Relaxed structures from a DFT study of these cases:
- C in place of one Nb atom 1.2 Å below the Si-terminated NbSi2(10-12) surface
- C in place of one Nb atom 3.3 Å below the Si-terminated NbSi2(10-12) surface
- C in place of one Nb atom 4.1 Å below the Si-terminated NbSi2(10-12) surface

They can include metastable forms, forms that only their symmetry keeps from distorting, and reference structures, such as a clean host or a free molecule. Many lattices were held, and may come from another functional. Learned potentials proposed many of the starting structures, and made any amorphous part.

A slab (1 C, 23 Nb and 52 Si atoms), relaxed in rev-vdW-DF2 with the first 24 atoms held:
76
Lattice="9.6135 0 0 0 10.6258 0 0 0 23.9" pbc="T T F"
Si 1.15 6.619 5.537
Si 5.957 6.619 5.537
Si 3.553 10.208 5.5
Si 8.36 10.208 5.5
Si 2.403 2.51 5.987
Si 7.21 2.51 5.987
Si 3.657 5.579 6.362
Si 8.464 5.579 6.362
Nb 1.202 9.098 6.381
Nb 6.008 9.098 6.381
Nb 0 1.47 6.812
Nb 4.807 1.47 6.812
Nb 1.202 4.468 7.243
Nb 6.008 4.468 7.243
Si 3.657 7.987 7.262
Si 8.464 7.987 7.262
Si 2.403 0.43 7.637
Si 7.21 0.43 7.637
Si 3.553 3.358 8.124
Si 8.36 3.358 8.124
Si 1.15 6.947 8.087
Si 5.957 6.947 8.087
Si 0 9.874 8.573
Si 4.807 9.874 8.573
Si 6.054 2.302 8.934
Nb 3.578 5.819 8.982
Nb 8.391 5.85 8.969
Si 1.21 2.26 9.065
Nb 2.381 8.831 9.405
Nb 7.192 8.821 9.407
Nb 3.628 1.179 9.815
Nb 8.423 1.216 9.839
Si 1.238 4.679 9.833
Si 6.037 4.712 9.827
Si 4.782 7.798 10.207
Si 9.596 7.815 10.222
Si 8.29 3.748 10.59
Si 5.978 0.121 10.723
Si 1.198 0.236 10.715
Si 3.509 3.651 10.658
Si 2.357 6.602 11.142
Si 7.173 6.612 11.151
Si 3.659 9.695 11.547
Si 8.461 9.738 11.539
Nb 6.042 2.608 11.574
Nb 4.78 5.555 11.97
Nb 9.593 5.568 12.001
Si 3.681 1.461 12.434
Si 8.911 1.952 12.364
Nb 1.184 8.581 12.391
Nb 5.982 8.564 12.387
Si 2.28 4.424 12.74
C 0.737 3.266 12.837
Si 7.217 4.574 12.875
Si 6.024 0.411 13.281
Si 3.501 7.438 13.252
Si 8.33 7.477 13.263
Si 1.277 0.315 13.401
Si 4.778 3.36 13.757
Nb 3.612 9.905 14.136
Nb 8.376 9.961 14.078
Si 1.161 6.47 14.238
Si 5.964 6.504 14.276
Nb 7.213 2.349 14.479
Nb 2.353 2.391 14.506
Si 9.566 3.422 14.505
Nb 3.568 5.305 14.905
Si 1.261 8.934 15.023
Si 6.033 8.951 15.007
Nb 8.343 5.467 15.074
Si 4.832 1.358 15.241
Si 0.036 1.203 15.318
Si 3.983 7.723 15.642
Si 5.958 4.397 15.662
Si 8.693 7.908 15.668
Si 1.262 4.724 15.981

A slab (1 C, 23 Nb and 52 Si atoms), relaxed in rev-vdW-DF2 with the first 24 atoms held:
76
Lattice="9.6135 0 0 0 10.6258 0 0 0 23.9" pbc="T T F"
Si 1.15 6.619 5.537
Si 5.957 6.619 5.537
Si 3.553 10.208 5.5
Si 8.36 10.208 5.5
Si 2.403 2.51 5.987
Si 7.21 2.51 5.987
Si 3.657 5.579 6.362
Si 8.464 5.579 6.362
Nb 1.202 9.098 6.381
Nb 6.008 9.098 6.381
Nb 0 1.47 6.812
Nb 4.807 1.47 6.812
Nb 1.202 4.468 7.243
Nb 6.008 4.468 7.243
Si 3.657 7.987 7.262
Si 8.464 7.987 7.262
Si 2.403 0.43 7.637
Si 7.21 0.43 7.637
Si 3.553 3.358 8.124
Si 8.36 3.358 8.124
Si 1.15 6.947 8.087
Si 5.957 6.947 8.087
Si 0 9.874 8.573
Si 4.807 9.874 8.573
Si 6.069 2.29 8.931
Si 1.235 2.253 8.973
Nb 3.595 5.844 8.959
Nb 8.404 5.842 8.967
Nb 2.387 8.802 9.397
Nb 7.179 8.808 9.409
Nb 8.408 1.212 9.829
Si 1.249 4.704 9.798
Si 6.06 4.705 9.82
Nb 3.604 1.206 9.86
Si 0.009 7.833 10.22
Si 4.776 7.817 10.221
Si 3.599 3.705 10.609
Si 8.288 3.729 10.628
Si 5.93 0.059 10.728
Si 2.395 6.59 11.147
Si 7.195 6.597 11.145
Si 1.235 1.747 11.439
Si 8.464 9.627 11.541
Nb 6.016 2.553 11.555
Si 3.536 9.678 11.558
Nb 0.025 5.552 11.981
Nb 4.807 5.565 11.971
Si 8.37 1.339 12.388
Nb 1.177 8.477 12.447
Nb 5.993 8.538 12.404
Si 3.761 1.377 12.488
C 1.194 3.292 12.545
Si 7.211 4.524 12.812
Si 2.474 4.621 12.796
Si 3.544 7.436 13.289
Si 8.329 7.394 13.27
Si 1.239 0.231 13.428
Si 5.986 0.328 13.366
Si 4.807 3.325 13.78
Si 9.574 3.322 13.955
Nb 8.382 9.854 14.123
Nb 3.606 9.881 14.174
Si 1.201 6.432 14.291
Si 5.991 6.441 14.305
Nb 2.388 2.335 14.484
Nb 7.239 2.301 14.461
Nb 3.62 5.27 14.973
Nb 8.41 5.297 14.972
Si 1.26 8.856 15.085
Si 6.041 8.907 15.054
Si 0.075 1.249 15.276
Si 4.84 1.346 15.31
Si 6.007 4.338 15.689
Si 3.952 7.694 15.696
Si 8.723 7.721 15.673
Si 1.21 4.428 15.755
